Relaxed surfaces of Ba2ScO4 (I4/mmm)

Miller indices refer to the conventional cell with roughly a = 4.2 Å, c = 13.4 Å. A slab's termination, or an adsorbate's site, needn't be the most stable one. Unless it was free, the lattice is the bulk crystal's, which may come from another functional.

A (001) slab (4 Ba, 8 O and 2 Sc atoms, net moment 2 μB), relaxed in r2SCAN:
14
Lattice="4.1753 0 0 0 4.1753 0 0 0 26.7109" pbc="T T F"
O 0 0 7.92
Ba 2.088 2.088 8.16
Sc 0 0 10.041
O 2.088 0 9.98
O 0 2.088 9.98
Ba 2.088 2.088 11.934
O 0 0 12.147
O 2.088 2.088 14.564
Ba 0 0 14.777
O 2.088 0 16.731
O 0 2.088 16.731
Sc 2.088 2.088 16.67
Ba 0 0 18.551
O 2.088 2.088 18.791

A (211) slab (24 Ba, 48 O and 12 Sc atoms, net moment 7.8 μB), relaxed in r2SCAN:
84
Lattice="9.3362 0 0 -3.7345 13.4674 0 0 0 26.8952" pbc="T T F"
O 0.951 1.277 7.555
O 0.19 2.115 8.319
Ba 0.112 4.951 8.319
Ba 2.919 11.222 8.357
O 3.312 8.709 8.489
O 2.729 4.852 8.842
O 0.921 12.901 8.871
O 7.397 6.398 8.961
O 5.576 11.428 8.986
Sc 5.544 13.39 8.961
Sc 2.761 6.882 9.07
Ba 2.911 2.185 9.596
O 7.495 0.14 9.658
Ba 5.664 8.819 9.674
O 0.942 6.956 9.772
Ba 5.571 4.956 10.244
Ba -0.975 11.636 10.184
O 1.031 0.323 10.505
O 5.398 2.359 10.469
Sc 5.63 0.287 10.572
O -1.029 4.841 10.588
O 3.8 6.932 10.72
Sc -0.929 7.105 10.728
O -1.06 9.129 10.672
O 1.79 11.548 10.686
Ba 8.336 2.262 11.373
O 3.746 0.371 11.544
Ba 1.807 9.004 11.5
O 6.544 7.074 11.695
Ba 4.696 11.971 11.94
O 1.874 2.682 12.044
Ba 1.911 5.272 11.983
O 4.632 9.385 12.219
O 6.559 0.414 12.427
Sc 1.888 0.587 12.468
O 0.018 7.1 12.572
Sc 4.691 7.286 12.606
O -1.87 11.92 12.8
O 4.654 5.14 12.95
Ba 4.7 2.493 13.144
Ba -1.853 9.24 13.251
O 0 0.669 13.359
O 2.8 7.359 13.536
Ba 0.919 12.256 13.644
Ba 7.437 5.535 13.751
O 7.483 2.888 13.945
O 0.937 9.576 14.095
Sc 7.446 0.742 14.289
O 2.783 0.928 14.323
Sc 0.912 7.442 14.427
O 5.578 7.614 14.468
O 3.771 12.111 14.676
Ba 0.89 2.756 14.912
O 0.927 5.346 14.851
Ba 3.707 9.524 14.955
O 5.593 0.954 15.2
O -0.945 7.657 15.352
Ba -2.741 12.491 15.396
Ba 3.801 5.766 15.522
Sc 3.73 0.923 16.167
O 8.337 1.096 16.175
O -2.723 9.947 16.209
O 0.126 12.366 16.223
O 3.83 3.187 16.307
Sc 6.507 7.742 16.323
O 6.74 5.669 16.426
O 1.77 7.706 16.39
Ba 6.566 3.072 16.651
Ba 0.041 9.86 16.711
O 1.859 1.072 17.123
O 4.642 7.888 17.237
Ba 2.739 12.676 17.221
Ba -0.111 5.843 17.3
Sc 0.04 1.146 17.825
O 4.74 1.63 17.934
Sc 2.858 8.106 17.934
O 2.827 10.067 17.909
O -1.855 8.595 18.024
O 0.072 3.176 18.053
O 5.09 12.787 18.407
Ba 5.484 10.274 18.538
Ba 2.689 3.077 18.576
O 2.611 5.913 18.576
O 1.85 6.752 19.341
